Relaxed point defects in Tl2AlGaTe4 (I-42m)

Each is one defect in a periodic cell, named by the atoms that it adds and removes. Nearby atoms may have rearranged, and its site needn't be the most stable one. Unless it was free, the lattice is the bulk crystal's, which may come from another functional.

One Te vacancy (Al6Ga6Te23Tl12, charge +2), loosely relaxed in r2SCAN+rVV10:
47
Lattice="4.2482 4.2482 10.239 -4.2482 -4.2482 10.239 8.4964 -8.4964 0" pbc="T T T"
Te 5.726 -5.68 1.711
Te 2.781 -2.809 1.705
Al 4.253 -4.24 3.39
Ga -0.489 -0.543 3.831
Te 2.877 -5.684 5.137
Te 5.662 -2.786 5.097
Te 7.087 -7.043 5.16
Te 1.521 -1.424 5.158
Tl 4.348 -8.423 6.836
Tl 0.099 -4.159 6.79
Ga 4.285 -4.227 6.831
Tl 8.612 -4.117 6.827
Tl 4.387 0.115 6.845
Al 0.102 0.057 6.859
Te 1.419 -7.03 8.534
Te 5.732 -5.66 8.548
Te 2.81 -2.805 8.533
Te 7.126 -1.433 8.522
Te 9.97 -6.928 8.611
Te -1.307 -1.359 8.567
Al 3.491 3.438 9.611
Tl 4.2 -8.371 10.211
Tl 0.087 -4.25 10.226
Al 4.25 -4.246 10.225
Tl 4.321 -0.178 10.216
Ga 0.019 -8.48 10.257
Ga 8.544 -8.438 10.317
Tl 8.354 -4.156 10.286
Te 2.831 -5.687 11.941
Te 5.644 -2.789 11.94
Te 7.047 -7.032 11.97
Te 1.493 -1.409 11.967
Te 2.738 2.663 11.97
Al 8.539 -8.446 13.643
Tl 0.089 -4.239 13.636
Tl 8.389 -4.204 13.642
Tl 4.201 -8.375 13.69
Ga 4.247 -4.243 13.659
Tl 4.298 -0.134 13.671
Te 9.956 -6.966 15.337
Te 5.727 -5.654 15.348
Te -1.365 -1.418 15.314
Te 2.811 -2.801 15.36
Ga 0.059 0.04 17.006
Al 4.279 -4.224 17.058
Te 1.479 -1.444 18.736
Te 7.06 -7.073 18.751

One Te vacancy (Al6Ga6Te23Tl12, charge -2), relaxed in r2SCAN+rVV10:
47
Lattice="4.2482 4.2482 10.239 -4.2482 -4.2482 10.239 8.4964 -8.4964 0" pbc="T T T"
Te 5.663 -5.723 1.716
Te 2.837 -2.818 1.71
Ga 8.93 -7.927 3.191
Al 4.231 -4.284 3.425
Te 2.833 -5.721 5.127
Te 5.621 -2.824 5.118
Te 1.513 -1.401 5.125
Te 6.957 -7.048 5.182
Al 8.466 -8.515 6.72
Tl -0.072 -4.39 6.728
Tl 8.348 -4.306 6.753
Ga 4.231 -4.286 6.855
Tl 4.122 -0.154 6.907
Tl 4.224 -8.426 7.099
Te 1.389 -7.102 8.509
Te 9.841 -7.055 8.477
Te -1.323 -1.542 8.5
Te 7.052 -1.47 8.546
Te 5.672 -5.68 8.59
Te 2.763 -2.869 8.562
Tl 0.076 -4.271 10.212
Ga 0.013 -0.034 10.21
Ga 8.491 -0.043 10.232
Tl 4.194 0.323 10.233
Al 4.374 -12.372 10.332
Tl 4.48 -9.431 10.339
Tl 8.574 -4.355 10.319
Al 4.245 -4.249 10.283
Te 7.021 -7.138 11.918
Te 11.445 -5.511 11.933
Te 1.503 -1.404 11.935
Te 2.838 -5.74 11.951
Te 5.62 -2.759 11.95
Tl 4.29 -8.577 13.587
Tl 0.03 -4.229 13.646
Ga 4.216 -4.22 13.63
Al 0.007 -0.014 13.629
Tl 8.603 -4.272 13.749
Tl 4.241 0.386 13.66
Te 5.654 -5.665 15.315
Te -1.41 -1.495 15.3
Te 9.846 -7.055 15.359
Te 2.729 -2.849 15.372
Ga 8.433 -8.522 17.076
Al 4.193 -4.294 17.052
Te 6.831 -7.115 18.61
Te 1.439 -1.338 18.809

One Te vacancy (Al6Ga6Te23Tl12, charge +1, atomic moments summing to 0.5 μB), loosely relaxed in r2SCAN+rVV10:
47
Lattice="4.2482 4.2482 10.239 -4.2482 -4.2482 10.239 8.4964 -8.4964 0" pbc="T T T"
Te 5.721 -5.687 1.714
Te 2.79 -2.807 1.71
Al 4.254 -4.245 3.397
Ga -0.749 -0.793 4.009
Te 2.875 -5.689 5.142
Te 5.664 -2.794 5.101
Te 7.086 -7.026 5.192
Te 1.523 -1.423 5.183
Tl 4.423 -8.402 6.841
Ga 4.283 -4.231 6.84
Tl 8.594 -4.156 6.827
Tl 0.125 -4.117 6.767
Al 0.095 0.058 6.848
Tl 4.354 0.083 6.88
Te 1.418 -7.036 8.54
Te 10.004 -6.943 8.541
Te 7.118 -1.426 8.518
Te 5.735 -5.652 8.567
Te 2.823 -2.809 8.556
Te -1.303 -1.36 8.597
Al 3.485 3.462 9.554
Tl 4.204 -8.386 10.219
Tl 0.064 -4.257 10.218
Al 4.259 -4.242 10.249
Tl 4.301 -0.109 10.249
Ga 0.014 -8.484 10.257
Tl 8.408 -4.163 10.259
Ga 0.087 0.088 10.295
Te 2.742 2.719 11.871
Te 7.07 -7.018 11.959
Te 2.835 -5.685 11.952
Te 5.657 -2.786 11.953
Te 1.504 -1.402 11.963
Al 8.574 -8.414 13.63
Tl 8.421 -4.189 13.633
Tl 4.292 -0.104 13.648
Tl 4.214 -8.42 13.693
Tl 0.04 -4.233 13.668
Ga 4.256 -4.239 13.665
Te 5.729 -5.659 15.347
Te -1.371 -1.404 15.251
Te 10.005 -6.948 15.36
Te 2.814 -2.801 15.358
Ga 0.047 0.043 16.987
Al 4.28 -4.226 17.056
Te 7.049 -7.043 18.714
Te 1.478 -1.446 18.705

One Te vacancy (Al6Ga6Te23Tl12, charge -1, atomic moments summing to 0.5 μB), relaxed in r2SCAN+rVV10:
47
Lattice="4.2482 4.2482 10.239 -4.2482 -4.2482 10.239 8.4964 -8.4964 0" pbc="T T T"
Te 5.68 -5.71 1.714
Te 2.833 -2.818 1.706
Ga 8.845 -8.002 3.088
Al 4.24 -4.274 3.419
Te 6.998 -7.053 5.105
Te 2.838 -5.719 5.121
Te 5.623 -2.814 5.119
Te 1.476 -1.377 5.053
Al 8.469 -8.51 6.705
Tl -0.043 -4.334 6.75
Ga 4.237 -4.287 6.843
Tl 8.357 -4.336 6.803
Tl 4.116 -0.119 6.869
Tl 4.274 -8.425 7.024
Te 1.398 -7.096 8.516
Te 9.848 -7.056 8.457
Te 2.771 -2.859 8.541
Te -1.338 -1.52 8.502
Te 7.056 -1.465 8.547
Te 5.678 -5.698 8.572
Tl 0.095 -4.273 10.224
Ga 0.02 -0.019 10.202
Ga 8.495 -0.036 10.231
Tl 4.206 0.199 10.224
Al 4.23 -12.589 10.333
Tl 8.518 -4.336 10.319
Al 4.254 -4.246 10.263
Tl 4.5 -9.31 10.435
Te 7.034 -7.119 11.92
Te 11.345 -5.638 11.946
Te 5.624 -2.762 11.946
Te 1.491 -1.403 11.934
Te 2.858 -5.725 11.953
Tl 0.032 -4.213 13.642
Al 0.015 0.001 13.637
Tl 4.277 -8.424 13.679
Ga 4.233 -4.21 13.651
Tl 8.572 -4.239 13.718
Tl 4.268 0.264 13.663
Te 5.678 -5.662 15.348
Te -1.416 -1.465 15.31
Te 9.861 -7.044 15.373
Te 2.736 -2.832 15.379
Ga 8.454 -8.508 17.076
Al 4.195 -4.28 17.065
Te 6.916 -7.102 18.712
Te 1.428 -1.34 18.841

One Ga vacancy (Al6Ga5Te24Tl12, charge -3), relaxed in r2SCAN+rVV10:
47
Lattice="4.2482 4.2482 10.239 -4.2482 -4.2482 10.239 8.4964 -8.4964 0" pbc="T T T"
Al -0.003 -0.004 0.156
Te 5.702 -5.657 1.711
Te 2.795 -2.84 1.709
Al 4.245 -4.252 3.424
Te 2.854 -5.697 5.136
Te 5.643 -2.806 5.126
Te 6.949 -6.978 5.161
Te 1.543 -1.523 5.16
Al 0.001 -0.002 6.575
Tl 4.316 -8.331 6.837
Tl 8.386 -4.291 6.78
Tl 0.096 -4.205 6.768
Tl 4.18 -0.181 6.832
Ga 4.249 -4.247 6.86
Te 9.866 -7.077 8.389
Te -1.362 -1.422 8.397
Te 1.39 -7.042 8.536
Te 7.1 -1.456 8.543
Te 5.676 -5.654 8.601
Te 2.812 -2.85 8.602
Tl 4.403 -8.661 10.206
Tl 8.607 -4.366 10.244
Tl -0.109 -4.144 10.242
Ga 0.005 0.003 10.156
Tl 4.094 0.16 10.2
Al 4.241 -4.256 10.331
Te 5.736 -11.215 11.841
Te 2.753 2.711 11.841
Te 7.06 -7.086 11.912
Te 1.431 -1.417 11.915
Te 2.847 -5.716 12.009
Te 5.644 -2.79 11.994
Tl -0.329 -4.266 13.623
Tl 8.812 -4.229 13.621
Al -0.007 -0.006 13.637
Tl 4.21 0.337 13.649
Tl 4.286 -8.85 13.657
Ga 4.248 -4.248 13.694
Te 9.869 -7.065 15.379
Te 5.711 -5.674 15.39
Te 2.777 -2.827 15.39
Te -1.383 -1.436 15.394
Al 4.244 -4.251 17.068
Ga -0.001 0 17.135
Te 7.053 -7.084 18.835
Te 1.441 -1.416 18.835
Ga 4.249 -4.249 20.469

One Ga vacancy (Al6Ga5Te24Tl12, charge -2, atomic moments summing to 0.6 μB), relaxed in r2SCAN+rVV10:
47
Lattice="4.2482 4.2482 10.239 -4.2482 -4.2482 10.239 8.4964 -8.4964 0" pbc="T T T"
Al 0.005 0.003 0.146
Te 5.695 -5.677 1.704
Te 2.79 -2.828 1.698
Al 4.238 -4.255 3.397
Te 2.842 -5.701 5.108
Te 5.642 -2.808 5.092
Te 6.964 -7.044 5.191
Te 1.541 -1.474 5.214
Al 0.007 0.001 6.699
Tl -0.004 -4.285 6.765
Ga 4.246 -4.248 6.812
Tl 8.491 -4.202 6.765
Tl 4.244 -8.398 6.868
Tl 4.268 -0.095 6.863
Te -1.368 -1.437 8.449
Te 9.883 -7.058 8.458
Te 1.389 -7.037 8.524
Te 5.69 -5.652 8.53
Te 2.806 -2.85 8.539
Te 7.112 -1.467 8.53
Tl 4.429 -8.662 10.224
Tl 8.604 -4.369 10.248
Tl -0.095 -4.141 10.246
Ga 0.001 -0.002 10.2
Tl 4.072 0.15 10.228
Al 4.24 -4.261 10.288
Te 5.731 -11.229 11.865
Te 7.04 -7.084 11.932
Te 1.451 -1.415 11.94
Te 2.779 2.752 11.887
Te 2.851 -5.729 11.962
Te 5.628 -2.784 11.954
Al 8.487 -8.502 13.647
Tl -0.25 -4.264 13.618
Tl 8.678 -4.237 13.621
Tl 4.262 -8.852 13.652
Ga 4.236 -4.253 13.654
Tl 4.234 0.332 13.655
Te 9.864 -7.047 15.375
Te 5.706 -5.666 15.361
Te 2.78 -2.832 15.366
Te -1.379 -1.451 15.394
Ga 8.497 -8.494 17.119
Al 4.247 -4.248 17.059
Te 7.058 -7.085 18.83
Te 1.438 -1.413 18.828
Ga 4.252 -4.249 20.462

One Al vacancy (Al5Ga6Te24Tl12, charge -3), relaxed in r2SCAN+rVV10:
47
Lattice="4.2482 4.2482 10.239 -4.2482 -4.2482 10.239 8.4964 -8.4964 0" pbc="T T T"
Te 5.701 -5.654 1.723
Te 2.793 -2.842 1.718
Ga 0.002 0.004 3.243
Al 4.243 -4.25 3.431
Te 7.053 -7.081 5.062
Te 2.853 -5.705 5.116
Te 5.642 -2.79 5.104
Te 1.439 -1.419 5.061
Al -0.001 -0.003 6.742
Tl -0.049 -4.392 6.807
Ga 4.252 -4.245 6.828
Tl 8.536 -4.095 6.815
Tl 4.185 -8.527 6.868
Tl 4.325 0.029 6.861
Te 1.4 -7.05 8.516
Te 9.883 -7.061 8.476
Te 5.716 -5.671 8.515
Te 2.783 -2.825 8.515
Te -1.374 -1.437 8.495
Te 7.099 -1.443 8.523
Tl 4.274 -8.877 10.223
Ga 0.004 -8.494 10.233
Al 4.248 -4.25 10.203
Ga 0.007 0.008 10.236
Tl 4.226 0.391 10.216
Tl -0.349 -4.279 10.258
Tl 8.865 -4.22 10.258
Te 2.847 -5.704 11.889
Te 5.653 -2.789 11.876
Te 7.06 -7.079 11.97
Te 1.435 -1.415 11.974
Te 5.753 -11.192 12.06
Te 2.752 2.701 12.06
Tl 8.576 -4.352 13.629
Ga 4.254 -4.242 13.571
Tl -0.089 -4.147 13.629
Tl 4.387 -8.614 13.673
Al 8.488 -8.501 13.711
Tl 4.101 0.117 13.665
Te 5.682 -5.647 15.312
Te 2.816 -2.847 15.31
Te 9.858 -7.084 15.463
Te -1.373 -1.42 15.473
Al 4.247 -4.248 17.044
Ga 8.492 -8.497 17.289
Te 6.944 -6.973 18.707
Te 1.554 -1.521 18.704

One Al vacancy (Al5Ga6Te24Tl12, charge -2, atomic moments summing to 0.6 μB), relaxed in r2SCAN+rVV10:
47
Lattice="4.2482 4.2482 10.239 -4.2482 -4.2482 10.239 8.4964 -8.4964 0" pbc="T T T"
Ga 4.26 -4.239 0.032
Te 5.706 -5.669 1.738
Te 2.792 -2.823 1.731
Ga -0.002 -0.003 3.245
Al 4.243 -4.249 3.439
Te 7.056 -7.084 5.067
Te 2.861 -5.715 5.129
Te 5.63 -2.783 5.123
Te 1.437 -1.419 5.064
Tl 0.055 -4.305 6.771
Ga 4.248 -4.249 6.841
Tl 8.429 -4.189 6.784
Al -0.002 -0.006 6.757
Tl 4.287 -8.438 6.863
Tl 4.215 -0.077 6.864
Te 9.876 -7.047 8.479
Te 5.708 -5.668 8.547
Te 2.788 -2.829 8.546
Te -1.374 -1.452 8.498
Te 1.416 -7.044 8.56
Te 7.094 -1.444 8.579
Tl 4.238 -8.867 10.215
Tl -0.225 -4.285 10.247
Al 4.253 -4.243 10.245
Ga 0.005 0.005 10.227
Tl 4.256 0.387 10.211
Tl 8.793 -4.213 10.25
Te 7.043 -7.076 11.944
Te 2.861 -5.713 11.934
Te 5.64 -2.77 11.931
Te 5.734 -11.233 12.013
Te 1.453 -1.417 11.951
Te 2.759 2.714 12.03
Tl 4.428 -8.619 13.65
Tl 8.56 -4.361 13.622
Ga 4.252 -4.243 13.618
Tl -0.085 -4.128 13.626
Tl 4.065 0.118 13.649
Al 8.49 -8.497 13.666
Te 9.867 -7.064 15.403
Te 5.682 -5.651 15.417
Te 2.809 -2.839 15.429
Te -1.388 -1.434 15.407
Al 4.249 -4.25 17.122
Ga 8.489 -8.491 17.168
Te 6.921 -6.976 18.592
Te 1.573 -1.506 18.592

One Tl vacancy (Al6Ga6Te24Tl11, charge -1), relaxed in r2SCAN+rVV10:
47
Lattice="4.2482 4.2482 10.239 -4.2482 -4.2482 10.239 8.4964 -8.4964 0" pbc="T T T"
Te 5.718 -5.678 1.699
Te 2.799 -2.836 1.699
Al 4.246 -4.283 3.397
Ga 0.034 0.007 3.403
Te 7.055 -7.094 5.114
Te 2.857 -5.701 5.137
Te 5.648 -2.811 5.085
Te 1.473 -1.431 5.122
Tl 8.493 -4.251 6.632
Tl 0 -4.245 6.818
Ga 4.281 -4.248 6.831
Al -0.005 -0.022 6.822
Tl 4.258 -0.003 6.828
Tl 4.255 -8.502 7.204
Te 1.425 -7.057 8.532
Te 9.896 -7.054 8.514
Te 5.715 -5.678 8.542
Te 2.802 -2.822 8.529
Te -1.417 -1.446 8.54
Te 7.107 -1.449 8.525
Ga 0.031 -8.506 10.236
Ga 8.478 -8.486 10.232
Tl 0.017 -4.251 10.242
Al 4.255 -4.267 10.227
Tl 4.25 0.002 10.212
Tl 8.504 -4.253 10.257
Te 5.655 -11.296 11.909
Te 7.03 -7.077 11.937
Te 2.851 -5.709 11.917
Te 5.637 -2.798 11.937
Te 1.455 -1.415 11.939
Te 2.865 2.793 11.948
Tl 4.25 -8.504 13.305
Al 8.498 -8.472 13.637
Ga 4.223 -4.253 13.64
Tl -0.007 -4.243 13.611
Tl 4.254 -0.004 13.677
Tl 8.491 -4.253 13.766
Te -1.4 -1.443 15.335
Te 9.89 -7.045 15.365
Te 5.69 -5.659 15.351
Te 2.783 -2.818 15.362
Ga 8.475 -8.499 17.067
Al 4.255 -4.234 17.061
Te 7.04 -7.076 18.78
Te 1.455 -1.43 18.767
Al 8.494 -8.491 20.467

One interstitial Te atom (Al6Ga6Te25Tl12, charge -2), loosely relaxed in r2SCAN+rVV10:
49
Lattice="4.2482 4.2482 10.239 -4.2482 -4.2482 10.239 8.4964 -8.4964 0" pbc="T T T"
Te 5.678 -5.578 1.726
Te 2.736 -2.73 1.699
Ga 8.454 -8.486 3.398
Al 4.195 -4.131 3.399
Te 7.143 -6.872 5.052
Te 2.758 -5.558 5.076
Te 5.629 -2.704 5.07
Te 1.394 -1.383 5.128
Al 8.375 -8.429 6.797
Tl 4.162 -8.272 6.801
Tl 8.586 -4.287 6.817
Ga 4.22 -4.167 6.764
Tl -0.18 -4.012 6.862
Tl 4.088 0.089 6.89
Te 6.629 -9.912 7.997
Te 5.69 -5.593 8.396
Te 9.848 -7.116 8.517
Te 1.387 -6.966 8.611
Te 2.853 -2.826 8.595
Te 7.047 -1.421 8.614
Ga 0.428 -1.005 9.787
Tl 8.775 -4.089 10.108
Tl 4.135 -8.536 10.171
Al 4.214 4.216 10.18
Ga -0.058 -8.416 10.263
Al 4.412 -4.3 10.303
Tl 0.077 -4.034 10.271
Tl 4.115 0.01 10.261
Te 7.142 -8.187 11.563
Te 5.588 -11.359 11.892
Te 11.242 -5.653 11.922
Te 6.69 -5.524 11.891
Te 2.809 -5.599 11.989
Te 5.573 -2.584 12.022
Te 1.876 -1.686 12.27
Tl 0.013 -4.253 13.647
Al 0.15 -0.327 13.589
Tl 4.425 -8.209 13.682
Ga 4.172 -4.102 13.748
Tl 8.656 -3.952 13.783
Tl 4.21 0.099 13.763
Te 9.768 -7.057 15.126
Te -1.398 -1.504 15.369
Te 5.664 -5.518 15.452
Te 2.754 -2.776 15.54
Ga 0.069 -0.001 16.973
Al 4.208 -4.197 17.198
Te 7.137 -7.037 18.655
Te 1.452 -1.433 18.754

One interstitial Te atom (Al6Ga6Te25Tl12, charge -1, atomic moments summing to 0.6 μB), loosely relaxed in r2SCAN+rVV10:
49
Lattice="4.2482 4.2482 10.239 -4.2482 -4.2482 10.239 8.4964 -8.4964 0" pbc="T T T"
Te 5.671 -5.613 1.705
Te 2.733 -2.764 1.688
Ga 8.446 -8.504 3.395
Al 4.194 -4.173 3.394
Te 7.154 -6.948 5.13
Te 2.779 -5.627 5.066
Te 5.597 -2.723 5.072
Te 1.431 -1.435 5.065
Al 8.513 -8.478 6.785
Tl 4.331 -8.362 6.834
Ga 4.162 -4.169 6.77
Tl 8.557 -4.165 6.792
Tl -0.045 -4.136 6.797
Tl 4.142 0.043 6.85
Te -1.52 -1.518 8.241
Te 9.947 -7.026 8.443
Te 5.668 -5.545 8.412
Te 1.38 -6.982 8.565
Te 2.751 -2.804 8.571
Te 7.014 -1.409 8.587
Ga 0.427 -0.559 9.943
Tl 8.769 -4.094 10.064
Tl 4.113 -8.508 10.186
Ga -0.056 -8.436 10.238
Tl -0.026 -4.25 10.247
Al 12.704 -4.267 10.196
Tl 4.171 0.043 10.205
Al 4.329 -4.256 10.279
Te 7.095 -8.078 11.724
Te 5.57 -11.332 11.913
Te 11.224 -5.659 11.916
Te 6.654 -5.397 11.889
Te 2.787 -5.618 11.97
Te 5.512 -2.547 11.993
Te 1.724 -1.697 12.121
Tl -0.044 -4.272 13.644
Tl 4.298 -8.301 13.701
Ga 4.156 -4.118 13.714
Al 0.171 -0.305 13.673
Tl 4.167 0.081 13.697
Tl 8.705 -4.008 13.785
Te 9.852 -7.061 15.213
Te 5.636 -5.501 15.436
Te -1.399 -1.495 15.4
Te 2.698 -2.759 15.465
Ga 0.077 -0.01 17.012
Al 4.156 -4.175 17.149
Te 7.167 -7.006 18.663
Te 1.448 -1.445 18.783

One interstitial Ga atom (Al6Ga7Te24Tl12, charge +3), loosely relaxed in r2SCAN+rVV10:
49
Lattice="4.2482 4.2482 10.239 -4.2482 -4.2482 10.239 8.4964 -8.4964 0" pbc="T T T"
Te 5.714 -5.513 1.661
Te 2.674 -2.697 1.738
Ga 8.497 -8.442 3.42
Al 4.078 -4.163 3.423
Te 5.648 -2.792 5.036
Te 7.028 -7.029 5.127
Te 2.826 -5.686 5.132
Te 1.439 -1.409 5.112
Al 8.444 -8.521 6.8
Tl 4.329 -8.4 6.841
Tl 8.488 -4.419 6.76
Tl -0.014 -4.189 6.796
Ga 4.273 -4.195 6.797
Tl 4.159 -0.045 6.766
Te 1.47 -6.914 8.478
Te 5.722 -5.642 8.533
Te 2.82 -2.789 8.508
Te -1.447 -1.505 8.489
Te 1.398 1.394 8.537
Te 7.189 -1.345 8.554
Ga 9.156 -2.608 9.759
Tl 4.251 -8.401 10.202
Ga -0.029 -8.086 10.236
Tl 0.018 -4.15 10.237
Al 4.254 -4.2 10.234
Ga 0.03 -0.193 10.192
Tl 4.208 0.022 10.244
Al -4.183 -4.255 10.282
Tl 8.333 -5.052 10.441
Te 7.018 -7.2 11.892
Te 2.869 -5.665 11.938
Te 11.326 -5.653 11.939
Te 5.684 -2.772 11.92
Te 1.518 -1.471 11.95
Te 5.633 -11.231 11.952
Tl 0.007 -4.24 13.586
Ga 4.277 -4.213 13.648
Al 0.069 -0.045 13.647
Tl 4.24 -8.318 13.703
Tl 8.446 -4.068 13.682
Tl 4.191 -0.045 13.708
Te 9.865 -7.022 15.341
Te 5.76 -5.649 15.344
Te -1.429 -1.478 15.3
Te 2.786 -2.825 15.367
Ga 0.078 -0.161 16.946
Al 4.369 -4.153 16.994
Te 7.193 -6.988 18.759
Te 1.455 -1.439 18.776

One interstitial Ga atom (Al6Ga7Te24Tl12, charge +1), relaxed in r2SCAN+rVV10:
49
Lattice="4.2482 4.2482 10.239 -4.2482 -4.2482 10.239 8.4964 -8.4964 0" pbc="T T T"
Te 2.728 -2.786 1.707
Te 5.734 -5.528 1.821
Ga 8.515 -8.474 3.415
Al 4.151 -4.166 3.449
Te 7.01 -7.085 5.123
Te 2.711 -5.671 5.052
Te 1.416 -1.418 5.149
Te 5.56 -2.749 5.165
Tl 4.157 -8.411 6.655
Tl -0.051 -4.254 6.835
Ga 4.028 -4.162 6.762
Al 8.455 -8.498 6.859
Tl 8.36 -4.301 6.895
Tl 4.197 0.016 6.878
Te 5.478 -5.681 8.436
Te 7.036 -9.951 8.534
Te 1.398 -7.043 8.514
Te 2.648 -2.763 8.532
Te 9.785 -7.026 8.615
Te 7.106 -1.45 8.611
Tl 9.345 -3.631 10.089
Tl 4.24 -8.476 10.201
Al 4.01 -4.251 10.208
Al -4.086 -4.214 10.206
Tl 4.231 0.019 10.213
Ga -0.001 -8.418 10.274
Tl -0.032 -4.26 10.283
Ga -0.028 -0.103 10.275
Ga 7.06 -5.026 10.697
Te 5.54 -2.869 11.927
Te 1.488 -1.525 11.935
Te 2.902 2.859 11.882
Te 5.676 -11.247 11.982
Te 2.78 -5.764 11.972
Te 6.944 -7.409 12.132
Tl 8.582 -4.293 13.524
Tl -0.051 -4.28 13.659
Ga 4.172 -4.314 13.689
Al 0.09 -0.219 13.748
Tl 4.185 -0.014 13.663
Tl 4.192 -8.53 13.812
Te 1.489 1.393 15.258
Te 5.66 -5.692 15.382
Te 2.747 -2.857 15.381
Te -1.395 -1.521 15.479
Ga 0.185 -0.095 17.01
Al 4.218 -4.267 17.09
Te 7.392 -6.964 18.617
Te 1.543 -1.503 18.787

One interstitial Ga atom (Al6Ga7Te24Tl12, charge +2, atomic moments summing to 0.6 μB), relaxed in r2SCAN+rVV10:
49
Lattice="4.2482 4.2482 10.239 -4.2482 -4.2482 10.239 8.4964 -8.4964 0" pbc="T T T"
Te 5.708 -5.474 1.706
Te 2.692 -2.677 1.734
Ga 8.501 -8.449 3.404
Al 4.124 -4.105 3.433
Te 7.042 -7.032 5.123
Te 2.825 -5.645 5.104
Te 5.644 -2.741 5.094
Te 1.443 -1.402 5.108
Al 8.45 -8.526 6.806
Tl 4.316 -8.414 6.794
Tl -0.003 -4.195 6.783
Ga 4.248 -4.182 6.799
Tl 4.178 -0.008 6.802
Tl 8.522 -4.392 6.852
Te 1.469 -6.916 8.476
Te 5.682 -5.663 8.504
Te 2.802 -2.786 8.518
Te -1.453 -1.507 8.481
Te 7.156 -1.28 8.533
Te 9.858 -7.114 8.557
Ga 9.175 -2.655 9.737
Tl 4.234 -8.433 10.203
Ga -0.022 -8.126 10.241
Al -4.177 -4.244 10.241
Tl 0.011 -4.179 10.235
Al 4.24 -4.222 10.221
Ga -0.01 -0.191 10.223
Tl 4.215 0.023 10.241
Tl 8.207 -5.076 10.499
Te 5.636 -11.236 11.938
Te 2.874 -5.678 11.945
Te 11.332 -5.631 11.914
Te 5.694 -2.787 11.887
Te 1.52 -1.498 11.932
Te 6.95 -7.329 11.982
Tl -0.006 -4.216 13.602
Ga 4.288 -4.206 13.63
Tl 8.471 -4.048 13.65
Al 0.067 -0.11 13.66
Tl 4.206 -0.007 13.67
Tl 4.203 -8.37 13.776
Te 9.916 -7.04 15.267
Te 5.747 -5.631 15.348
Te 2.802 -2.793 15.329
Te -1.405 -1.49 15.363
Ga 0.14 -0.11 16.947
Al 4.344 -4.131 16.993
Te 7.278 -6.988 18.672
Te 1.488 -1.446 18.77

One interstitial Al atom (Al7Ga6Te24Tl12, charge +3), loosely relaxed in r2SCAN+rVV10:
49
Lattice="4.2482 4.2482 10.239 -4.2482 -4.2482 10.239 8.4964 -8.4964 0" pbc="T T T"
Te 5.711 -5.516 1.683
Te 2.672 -2.695 1.735
Ga 8.499 -8.447 3.421
Al 4.071 -4.149 3.434
Te 5.65 -2.793 5.046
Te 7.03 -7.032 5.128
Te 2.824 -5.688 5.128
Te 1.444 -1.413 5.112
Al 8.449 -8.524 6.8
Tl 4.333 -8.414 6.836
Tl 8.493 -4.437 6.773
Tl -0.006 -4.187 6.794
Ga 4.268 -4.2 6.797
Tl 4.16 -0.044 6.768
Te 9.889 -7.101 8.536
Te 1.468 -6.916 8.478
Te 5.713 -5.651 8.528
Te 2.815 -2.791 8.507
Te -1.443 -1.503 8.491
Te 7.201 -1.361 8.555
Al 9.182 -2.546 9.776
Tl 4.254 -8.414 10.202
Ga -0.032 -8.08 10.237
Al 4.249 -4.208 10.231
Tl 0.013 -4.139 10.237
Ga 0.03 -0.185 10.193
Tl 4.197 0.019 10.244
Al -4.192 -4.256 10.284
Tl 8.325 -5.009 10.431
Te 7.03 -7.175 11.882
Te 2.869 -5.67 11.937
Te 11.328 -5.655 11.946
Te 5.676 -2.778 11.919
Te 1.514 -1.474 11.949
Te 5.627 -11.23 11.95
Tl 0.007 -4.242 13.587
Ga 4.273 -4.22 13.649
Al 0.065 -0.037 13.638
Tl 4.252 -8.315 13.711
Tl 8.442 -4.074 13.68
Tl 4.184 -0.054 13.706
Te 9.87 -7.022 15.333
Te 5.763 -5.652 15.342
Te -1.431 -1.475 15.293
Te 2.785 -2.825 15.367
Ga 0.101 -0.177 16.928
Al 4.373 -4.153 16.99
Te 7.174 -7.008 18.755
Te 1.454 -1.438 18.781

One interstitial Al atom (Al7Ga6Te24Tl12, charge +2, atomic moments summing to 0.5 μB), relaxed in r2SCAN+rVV10:
49
Lattice="4.2482 4.2482 10.239 -4.2482 -4.2482 10.239 8.4964 -8.4964 0" pbc="T T T"
Te 5.71 -5.486 1.71
Te 2.688 -2.682 1.732
Ga 8.494 -8.447 3.408
Al 4.111 -4.103 3.439
Te 7.039 -7.03 5.129
Te 2.815 -5.656 5.095
Te 5.646 -2.751 5.092
Te 1.439 -1.399 5.112
Al 8.446 -8.524 6.812
Tl 4.322 -8.423 6.796
Tl -0.003 -4.193 6.778
Ga 4.243 -4.195 6.793
Tl 4.174 -0.011 6.794
Tl 8.544 -4.407 6.864
Te 1.482 -6.907 8.471
Te 5.679 -5.664 8.499
Te 2.801 -2.792 8.514
Te -1.459 -1.505 8.488
Te 7.187 -1.296 8.535
Te 9.859 -7.115 8.561
Al 9.193 -2.574 9.751
Tl 4.258 -8.433 10.213
Ga -0.01 -8.099 10.242
Al -4.192 -4.25 10.247
Tl 0.001 -4.161 10.228
Al 4.238 -4.228 10.219
Ga -0.022 -0.176 10.232
Tl 4.207 0.01 10.236
Tl 8.215 -5.027 10.452
Te 5.627 -11.237 11.936
Te 2.872 -5.682 11.946
Te 11.325 -5.632 11.921
Te 5.687 -2.79 11.888
Te 1.512 -1.5 11.93
Te 6.96 -7.308 11.995
Tl -0.001 -4.226 13.596
Ga 4.285 -4.21 13.631
Tl 8.462 -4.085 13.643
Al 0.058 -0.113 13.657
Tl 4.196 -0.02 13.667
Tl 4.237 -8.371 13.788
Te 9.921 -7.044 15.263
Te 5.752 -5.631 15.346
Te 2.799 -2.799 15.337
Te -1.409 -1.499 15.366
Ga 0.149 -0.116 16.933
Al 4.36 -4.123 16.988
Te 7.244 -6.999 18.681
Te 1.478 -1.443 18.774
